Relaxed structures: amorphous Y0.6Ge0.4O1.24N0.31 on 4H-SiC

The learned potential PET-MAD made the insulator by melting and quenching. DFT then relaxed each cell, the stacks only partly.

A cell of the glass alone (Ge17N13O52Y25), relaxed in r2SCAN:
107
Lattice="11.8577 -0.2023 0.2498 -0.2023 11.7889 0.1097 0.2498 0.1097 11.3214" pbc="T T T"
O 7.783 2.074 0.323
O 3.088 8.122 0.29
O 2.348 2.086 0.426
O 2.694 5.272 0.478
Y 4.688 9.713 0.556
O 8.355 6.108 0.682
N 0.643 6.942 1.02
O -0.004 11.75 1.064
Ge 11.064 7.806 1.408
Y 2.22 0.294 1.632
Y 9.578 2.147 1.625
O 5.47 7.962 1.607
Y 0.736 4.67 1.71
Y 6.286 2.508 1.813
Y 4.589 5.637 1.784
N 9.3 11.135 1.986
O -0.023 9.361 2.15
O 10.3 4.345 2.193
Ge 8.913 5.464 2.179
N 5.966 11.269 2.209
O 7.684 4.024 2.335
O 3.397 10.286 2.435
Y 2.122 8.37 2.457
O 10.045 7.055 2.599
O 11.502 2.335 2.943
O 4.597 3.745 2.858
Ge 10.842 10.677 2.872
Ge 7.706 11.332 2.907
O 2.954 6.51 2.975
O 8.199 1.321 3.142
Ge 6.123 7.948 3.239
O 2.307 1.858 3.382
O 7.741 8.519 3.436
Ge 4.809 10.726 3.531
O 5.806 6.27 3.589
O 0.364 11.721 3.663
Ge 0.63 1.713 3.87
O 0.647 5.14 3.914
O 8.687 5.608 3.962
O 6.125 2.371 4.285
Y 6.826 4.534 4.389
N 5.248 9.135 4.412
N 10.291 9.864 4.503
Y 4.031 2.428 4.585
Y 10.523 4.101 4.596
O 2.033 8.572 4.697
Y 9.292 7.588 4.766
N 7.536 10.964 4.763
O 4.088 11.661 4.847
Y 2.242 6.129 4.944
O 0.176 2.526 5.333
Y 7.654 1.42 5.445
Y 0.416 9.836 5.436
O 8.492 3.38 5.644
Ge 6.806 9.398 5.566
Ge 9.229 10.801 5.604
O 3.511 4.434 5.78
O 7.276 7.689 5.936
O 9.817 0.573 6.204
N 10.116 5.611 6.177
Y 3.661 9.677 6.287
O 6.201 5.213 6.516
O 10.822 8.246 6.54
O 0.951 11.636 6.595
O 5.095 2.63 6.823
O 8.425 9.817 6.828
O 0.992 6.454 6.94
Ge 4.748 4.39 7.012
O 5.731 9.571 7.045
Ge 11.056 6.667 7.208
O 3.711 7.456 7.164
Y 11.662 1.384 7.532
Y 8.732 4.482 7.545
N 1.583 9.201 7.536
O 6.999 0.783 7.637
Y 6.136 7.231 7.777
Ge 2.1 7.533 8.006
Ge 1.335 10.88 8.218
Ge 5.827 1.907 8.291
O 3.17 11.189 8.27
O 10.15 3.046 8.464
O 1.139 2.874 8.552
Y 7.235 10.434 8.63
O 4.65 4.741 8.724
O 7.045 3.102 8.881
O 10.509 6.288 8.881
Y 0.192 4.745 9.063
N 7.495 5.746 9.086
N 0.192 11.753 9.25
O 7.242 8.415 9.324
N 1.887 6.485 9.433
N 4.6 1.694 9.538
Y 8.803 1.699 9.765
O 8.757 11.336 9.839
Ge 3.983 11.753 9.756
Ge 6.47 4.591 9.906
O 5.428 10.73 9.925
Y 8.849 7.234 10.192
Y 0.811 1.824 10.512
Y 3.601 3.647 10.503
O 10.546 1.444 11.03
O 0.442 4.023 11.002
Ge 2.24 6.925 11.118
Y 10.458 10.891 11.094
O 3.196 11.268 11.236
O 10.488 8.603 11.336
N 5.613 4.212 11.389

A cell of the glass alone (Ge17N13O52Y25), relaxed in r2SCAN:
107
Lattice="11.7836 -0.0183 -0.0038 -0.0183 11.5146 -0.1024 -0.0038 -0.1024 11.368" pbc="T T T"
O 4.687 3.264 0.395
Y 2.129 5.138 0.387
O 7.625 0.125 0.48
Ge 5.559 4.877 0.542
Y 7.836 7.821 0.473
O 0.464 9.228 0.481
O 9.899 7.032 0.697
O 11.522 3.936 0.819
Ge 11.145 5.737 0.908
O 7.092 5.777 0.856
Y 2.924 1.949 1.103
O 8.115 2.947 1.109
Y -0.003 11.362 1.108
O 3.091 8.847 1.156
O 9.679 10.325 1.371
O 10.513 1.532 1.705
O 0.819 6.295 1.825
O 6.801 8.695 2.082
O 2.817 4.194 2.42
O 5.532 4.631 2.473
O 10.223 5.173 2.527
Y 1.212 8.401 2.486
Y 8.66 0.672 2.55
O 1.304 1.552 2.594
Y 7.831 4.515 2.672
Y 4.644 8.773 2.662
N 4.335 1.797 2.789
Y 11.29 3.089 3.048
O 0.792 10.537 3.1
Ge 4.313 3.512 3.239
O 4.579 10.731 3.382
O 2.937 7.58 3.505
O 9.193 2.755 3.664
N 6.92 1.367 3.849
Ge 10.098 6.386 3.843
Ge 5.242 0.752 3.953
N 8.263 6.529 4.015
N 11.044 7.892 4.001
Y 7.944 8.866 3.985
Ge 1.186 0.49 4.055
O 8.988 10.799 4.123
Y 2.649 5.716 4.49
O 11.538 1.41 4.732
O 5.934 8.82 4.765
Ge 7.899 2.466 4.882
N 4.115 3.801 5.07
N 7.288 4.146 5.071
O 0.829 4.306 5.143
N 10.234 5.363 5.412
N 2.064 0.595 5.589
Ge 8.414 5.495 5.594
O 4.394 6.67 5.615
Ge 10.66 8.405 5.723
N 4.877 0.763 5.847
Y 10.136 -0.054 5.893
Ge 4.87 8.296 6.003
O 3.396 9.382 6.049
O 11.653 9.82 6.047
O 8.934 8.645 6.11
Ge 3.429 11.191 6.119
O 8.746 1.75 6.249
O 1.608 6.571 6.181
Ge 4.271 2.444 6.322
Ge 0.059 5.65 6.285
Y 0.833 2.469 6.491
Y 5.589 5.08 6.479
O 11.283 7.353 7.035
O 7.629 5.885 7.155
Y 1.433 8.578 7.33
O 2.913 2.558 7.548
O 5.569 2.972 7.459
O 5.646 8.264 7.556
O -0.001 4.684 7.809
N 9.243 10.941 7.881
Y 7.628 1.068 7.97
O 3.345 11.18 7.991
N 0.105 1.102 8.102
Y 7.875 8.956 8.151
O 6.402 10.79 8.284
O 4.649 5.459 8.393
Ge 10.842 11.265 8.739
O 0.175 9.756 8.976
O 9.745 6.687 9.094
O 2.562 8.038 9.086
Ge 4.859 11.019 9.056
Y 1.985 1.238 9.28
Y 7.866 5.393 9.311
Ge 10.971 5.355 9.264
Y 4.355 3.571 9.368
Y 4.671 7.359 9.417
O 9.754 4.175 9.734
O 8.064 1.962 9.772
O 6.931 7.331 9.819
O 4.777 1.12 9.888
O 4.562 9.71 10.131
O 6.328 4.123 10.3
O 8.834 9.196 10.295
Y 10.964 8.175 10.356
O 2.355 3.101 10.518
N 10.476 0.193 10.594
N 0.26 6.016 10.574
Y 2.36 9.51 10.734
Y 9.846 2.457 11.126
O 1.93 0.213 11.246
Ge 9.069 10.743 11.157
Y 6.573 1.9 11.294
O 4.222 5.806 11.277

A cell of the glass alone (Ge17N13O52Y25), relaxed in r2SCAN:
107
Lattice="11.3195 -0.1206 -0.0137 -0.1206 11.7772 -0.155 -0.0137 -0.155 11.7809" pbc="T T T"
O 5.959 11.375 0.036
O 8.841 5.563 0.595
N 2.012 11.021 0.631
Y 8.057 7.684 0.708
Y 2.466 8.832 0.947
O 9.026 9.674 0.933
Ge 0.463 0.003 1.047
Ge 2.787 0.952 1.239
N 4.726 9.32 1.182
N 1.081 1.735 1.384
Y 6.906 4.698 1.596
Y 10.635 6.06 1.847
N 6.399 6.796 1.843
O 4.705 4.121 1.994
O 0.835 7.911 2.196
O 3.462 7.147 2.307
Ge 5.094 7.858 2.27
Y 5.532 11.276 2.348
N 6.538 1.827 2.395
O 10.987 11.281 2.473
N 3.9 1.064 2.631
O 9.272 7.495 2.729
Ge 4.912 2.559 2.816
Y 9.593 9.729 2.967
O 9.412 2.061 3.178
O 7.501 10.707 3.263
Y 3.484 5.202 3.471
Y 0.168 1.843 3.583
Ge 7.791 2.402 3.634
O 1.698 3.86 3.655
N 7.412 4.173 3.816
O 10.764 5.354 3.918
Ge 1.249 7.943 3.91
O 5.269 8.528 3.976
O 2.335 9.305 4.323
O 4.437 11.04 4.321
O 4.414 3.066 4.456
O 1.816 6.434 4.543
O 11.111 8.557 4.583
Ge 7.793 11.442 4.813
Ge 0.717 4.673 4.879
O 1.466 0.657 5.002
Y 9.424 6.812 4.961
Ge 4.038 9.458 4.956
Y 3.558 1.161 5.141
O 9.535 11.151 5.071
O 7.504 1.378 5.197
Ge 6.471 4.873 5.169
O 4.817 5.635 5.167
O 11.208 3.075 5.475
O 7.396 6.316 5.615
Y 0.543 10.601 5.655
Y 6.629 8.306 6.067
O 7.012 10.572 6.111
O 8.934 8.518 6.319
O 1.646 4.867 6.526
O 6.167 3.892 6.588
N 4.322 9.053 6.645
O 10.603 6.204 6.682
O 4.792 0.776 6.957
Y 4.013 4.62 7.092
O 2.85 2.458 7.228
O -0.001 0.139 7.355
Y 0.418 2.328 7.449
Y 8.954 11.273 7.474
Ge 0.488 5.566 7.716
O 0.879 9.412 7.665
Y 6.422 2.073 7.751
Y 10.278 8.119 8.016
Y 5.294 10.719 8.002
O 6.615 8.486 8.166
O 2.808 11.225 8.235
Ge 3.342 1.172 8.415
O 3.676 6.351 8.379
Y 2.861 8.42 8.393
O 7.257 0.191 8.546
O 11.151 4.072 8.571
O 9.917 1.332 8.827
N 0.791 6.869 8.901
O 5.123 4.019 8.994
O 9.713 10.059 9.055
Y 0.574 11.217 9.122
N 8.095 3.508 9.242
O 1.691 1.532 9.331
O 4.852 1.285 9.379
O 8.929 7.128 9.51
Ge 7.19 7.626 9.561
Ge 6.667 4.385 9.882
O 4.414 9.562 9.856
Ge 9.088 2.196 10.12
Y 9.722 5.11 10.258
N 6.487 6.136 10.293
Y 4.167 5.705 10.362
Ge 1.358 6.263 10.529
O 2.605 7.577 10.827
N 2.22 4.751 10.881
N 7.068 8.892 10.869
O 10.373 3.072 11.011
Y 8.579 10.758 10.987
O 8.1 1.169 11.139
Y 1.345 2.761 11.139
O 10.751 11.379 11.157
Ge 5.444 9.567 11.299
Y 5.698 1.528 11.375
O 6.195 3.671 11.45
O 11.236 6.272 11.538
O 3.484 1.756 11.716

A cell of the glass alone (Ge17N13O52Y25), relaxed in r2SCAN:
107
Lattice="11.6887 0.1539 -0.0438 0.1539 11.4597 -0.0706 -0.0438 -0.0706 11.6445" pbc="T T T"
Y 3.139 7.501 -0.058
O 10.222 3.08 0.231
O 8.799 10.362 0.203
O 6.977 5.23 0.428
Y 0.91 0.832 0.457
Y 5.768 1.634 0.629
N 4.398 3.644 0.611
Y 9.853 8.461 0.608
O 1.397 3.23 0.686
O 7.76 7.994 0.651
O 1.587 10.365 0.887
Ge 4.828 9.625 1.489
O 6.258 10.681 1.451
O 7.672 1.8 1.605
O 10.675 6.245 1.642
O 4.929 7.837 1.618
O 2.052 7.858 1.947
Y 6.71 6.712 2.131
Y 9.785 2.402 2.211
Y 8.337 11.004 2.198
O 10.819 0.492 2.292
Ge 2.11 9.604 2.343
Ge 4.419 3.943 2.379
Ge 1.581 3.143 2.455
O 2.067 1.465 2.597
O 10.169 9.432 2.595
O 4.906 2.266 2.802
N 3.822 10.04 2.942
O 11.628 3.409 3.021
N 2.772 4.452 2.965
O 5.827 4.734 3.093
Ge 9.788 5.683 3.053
O 8.971 4.143 3.342
O 8.579 6.91 3.271
Ge 11.214 10.646 3.43
Y 0.591 7.41 3.717
N 1.106 9.736 3.822
Y 3.706 0.723 3.889
O 8.676 1.395 4.023
Y 6.847 2.759 3.994
O 7.812 9.974 4.142
O 10.958 5.831 4.343
O 5.904 0.711 4.417
O 6.055 7.268 4.504
Ge 2.718 5.072 4.737
Y 4.223 8.418 4.665
N 2.434 6.832 4.953
Y 8.444 8.013 5.144
N 10.645 11.062 5.146
Y 11.13 3.844 5.228
O 1.531 3.851 5.304
O 10.9 8.235 5.329
Ge 6.863 10.946 5.26
O 4.132 4.395 5.547
Ge 9.28 0.891 5.612
O 3.203 0.939 5.903
O 5.806 9.742 5.944
O 6.729 3.483 6.042
Y 6.035 5.595 5.987
O 10.075 2.24 6.346
Ge 10.881 9.656 6.344
O 8.097 6.37 6.451
O 3.268 9.172 6.546
N 7.748 0.39 6.571
Y 2.875 2.905 6.875
O 9.177 9.329 6.968
Y 2.196 11.135 7.222
Y 2.176 7.393 7.264
O 10.943 4.522 7.372
O 4.587 6.946 7.477
O 1.14 1.681 7.559
O 2.184 5.13 7.625
N 0.414 9.683 7.699
Y 5.106 9.254 7.942
Ge 8.486 10.75 7.887
Y 6.453 2.875 8.171
Y 9.03 5.418 8.181
Ge 0.65 4.892 8.423
O 6.501 5.172 8.394
Y 10.934 2.162 8.523
O 0.123 6.643 8.49
O 4.222 2.836 8.593
N 9.692 0.115 8.731
O 7.108 10.101 8.707
O 8.614 3.324 8.815
O 3.716 10.78 8.8
Ge 5.303 6.349 9.024
Ge 11.206 10.497 9.231
O 5.973 7.882 9.542
O 2.304 7.995 9.503
N 0.743 3.716 9.739
Ge 0.579 7.683 9.91
O 0.28 0.281 10.036
O 9.651 5.486 10.314
N 11.037 9.039 10.325
Y 2.91 3.204 10.373
N 4.334 5.602 10.367
O 6.326 3.076 10.527
Ge 4.037 11.089 10.499
O 5.577 0.168 10.637
Y 6.924 9.538 10.944
Y 8.429 3.815 10.954
O 2.989 1.044 11.168
Ge 5.498 4.54 11.275
O 0.945 6.581 11.252
N 4.161 9.529 11.425
Y 11.475 4.843 11.535

A cell of the glass alone (Ge17N13O52Y25), relaxed in r2SCAN:
107
Lattice="11.6057 0.0486 -0.0539 0.0486 11.3378 0.0193 -0.0539 0.0193 11.2861" pbc="T T T"
Y 8.791 3.68 0.117
O 3.463 8.659 0.421
Y 0.975 1.315 0.517
O 10.368 2.168 0.481
O 11.45 10.64 0.522
O 9.73 5.835 0.743
Y 8.059 7.497 0.722
O 5.136 0.748 0.838
O 6.566 5.754 0.804
O 5.014 3.412 0.948
O 8.629 0.392 1.502
N 1.187 5.215 1.634
O 9.107 8.924 1.821
Y 4.3 10.132 1.77
Ge 5.487 4.893 1.93
O 0.933 8.215 1.927
O 2.476 2.427 1.958
O 6.113 8.905 2.11
O 4.378 6.293 2.232
O 8.933 3.731 2.307
Y 11.032 9.702 2.436
O 0.299 0.721 2.586
Y 9.878 1.73 2.727
Ge 1.685 3.804 2.658
Y 4.627 1.935 2.84
Y 10.459 5.322 2.831
Y 7.695 10.356 2.899
Y 2.164 6.812 3.089
O 3.076 0.141 3.22
O 0.066 3.4 3.32
N 5.751 4.067 3.463
O 3.528 8.702 3.509
O 5.77 0.077 3.595
O 8.443 6.371 3.607
Y 5.545 7.655 3.796
Ge 1.486 0.571 3.862
O 2.575 4.535 4.017
O 9.782 10.899 3.958
Y 7.898 4.117 4.301
O 0.282 6.06 4.377
O 8.454 1.956 4.533
O 7.384 8.735 4.616
N 0.949 10.294 4.56
N 10.385 8.419 4.787
Ge 8.723 7.604 4.874
Ge 2.47 9.282 4.895
O 4.423 2.121 5.059
N 1.415 1.788 5.163
O 9.989 4.443 5.192
Ge 10.804 10.301 5.331
Y 0.625 4.007 5.493
Y 4.66 4.463 5.506
N 1.898 7.701 5.508
Y 5.284 0.058 5.722
Ge 0.114 7.318 5.699
O 4.979 6.683 5.762
O 3.814 9.725 5.989
Ge 2.921 2.002 6.059
Ge 8.639 1.384 6.181
O 6.89 4.357 6.156
N 10.2 0.418 6.449
O 8.561 6.848 6.481
O 7.063 0.773 6.693
O 2.757 3.64 6.664
O 11.261 9.377 6.868
O 3.727 0.967 7.204
Y 9.484 4.793 7.326
N 11.242 6.656 7.326
Y 3.61 7.779 7.279
O 8.789 2.642 7.401
Ge 11.33 1.337 7.565
N 0.057 3.071 7.572
Y 6.507 6.278 7.588
O 5.05 4.396 7.807
O 7.17 8.498 7.902
O 1.157 0.156 7.954
O 2.382 5.979 7.988
Y 6.717 3.044 8.158
Y 9.369 8.586 8.166
Ge 0.621 9.846 8.296
Ge 1.015 6.911 8.552
O 7.672 4.875 8.739
N 1.858 8.623 8.725
Y 3.252 4.138 8.843
O 4.89 7.12 8.852
O 5.251 10.365 8.941
Y 3.481 0.179 9.209
Ge 6.687 9.46 9.288
O 10.914 1.474 9.381
Ge 11.467 3.289 9.35
O 10.96 9.739 9.434
O 8.241 10.279 9.512
O 4.478 2.178 9.657
N 10.154 4.469 9.675
O 9.278 7.344 9.939
N 1.373 3.408 10.386
Ge 10.418 6.094 10.414
N 0.587 6.532 10.357
O 7.088 2.43 10.503
O 3.24 5.435 10.73
O 6.516 8.452 10.713
Y 9.566 0.092 10.824
Y 4.699 7.122 11.015
O 2.312 11.167 10.975
Ge 5.466 2.146 11.115
Ge 1.569 5.094 11.187
Y 1.306 9.063 11.179

A cell of the glass alone (Ge17N13O52Y25), relaxed in r2SCAN:
107
Lattice="11.5389 -0.0369 -0.1132 -0.0369 11.7626 0.0594 -0.1132 0.0594 11.6152" pbc="T T T"
O 3.768 0.747 0.093
Ge 0.267 3.368 0.056
N 8.158 4.447 0.09
N 1.122 5.013 0.118
N 1.155 8.386 0.322
O 5.829 6.595 0.489
O 3.68 4.688 1.132
O 1.397 2.567 1.244
Y 5.937 4.564 1.205
Y 1.793 0.49 1.319
O 10.653 3.663 1.342
O 7.142 11.547 1.345
Ge 9.31 4.802 1.463
Y 9.403 8.74 1.644
O 9.266 6.559 1.708
Y 5.546 1.13 1.782
Y 5.319 8.264 1.765
Ge 1.829 8.579 1.947
O 2.609 10.199 2.111
Y 1.746 4.447 2.424
O 6.24 3.02 2.744
O 3.166 7.652 2.654
O 3.524 0.792 2.838
O 7.369 8.484 2.751
O 5.197 10.253 2.966
O 8.701 4.458 3.095
N 0.393 8.549 3.09
O -0.03 5.49 3.242
O 5.866 5.825 3.237
N 9.549 10.329 3.231
O 0.701 11.667 3.323
Ge 3.655 10.91 3.452
Y 7.97 6.553 3.622
Ge 11.249 10.179 3.607
Y 7.401 10.623 3.742
O 6.39 0.796 3.954
O 3.445 4.37 4.034
Ge -0.046 7.025 4.11
Ge 6.695 2.496 4.38
O 1.127 3.206 4.381
Y 10.388 3.687 4.382
Ge 5.014 5.103 4.602
N 9.882 7.39 4.686
Y 2.886 8.001 5
N 8.303 2.598 5.235
O 1.286 6.699 5.204
N 3.249 10.518 5.198
Ge 2.603 3.382 5.295
Y 1.127 0.547 5.389
O 10.816 1.638 5.414
O 0.308 10.136 5.422
N 5.79 3.721 5.502
O 4.547 6.595 5.467
O 2.986 1.737 5.786
O 6.099 9.748 5.89
O 7.664 6.328 6.021
O 8.635 11.392 6.048
Ge 9.225 1.324 6.112
Ge 9.547 6.548 6.247
N 9.983 4.798 6.33
Ge 4.715 10.841 6.263
O 5.633 0.546 6.639
O 2.996 4.125 6.821
Y 10.255 9.937 6.795
Y 7.728 4.108 6.938
Y 6.135 7.672 6.943
O 2.599 8.085 7.151
Y 4.672 2.399 7.349
O 9.587 7.867 7.439
O 0.357 11.489 7.633
O 9.424 1.823 7.815
Y 2.839 6.054 7.871
Y 1.986 9.96 7.903
O 4.189 10.441 7.927
Y 7.142 11.043 7.95
O 4.939 6.549 8.219
O 6.54 2.92 8.321
Y 10.913 3.938 8.282
O 0.778 5.568 8.631
O 6.759 9.008 8.594
O 9.202 10.59 8.592
O 8.817 4.383 9.028
O 4.166 1.32 9.172
O 0.154 9.036 9.369
Y 10.608 0.517 9.454
Y 8.807 8.531 9.523
O 7.379 6.712 9.644
O 2.447 10.224 9.99
N 11.229 2.601 10.065
O 6.628 11.641 10.062
Y 7.596 2.573 10.206
O 3.156 3.582 10.17
O 3.059 6.413 10.226
Y 5.322 7.45 10.185
Y 4.453 10.994 10.226
Ge 8.498 5.574 10.318
Y 0.507 6.846 10.343
O 9.906 6.639 10.428
Ge 4.208 2.228 10.677
Ge 0.94 9.806 10.796
O 8.898 0.879 10.862
Ge 2.748 4.967 11.207
O 0.338 11.37 11.326
O 4.919 9.236 11.42
N 8.611 9.666 11.406
Ge 7.837 11.256 11.416
N 5.709 2.685 11.515
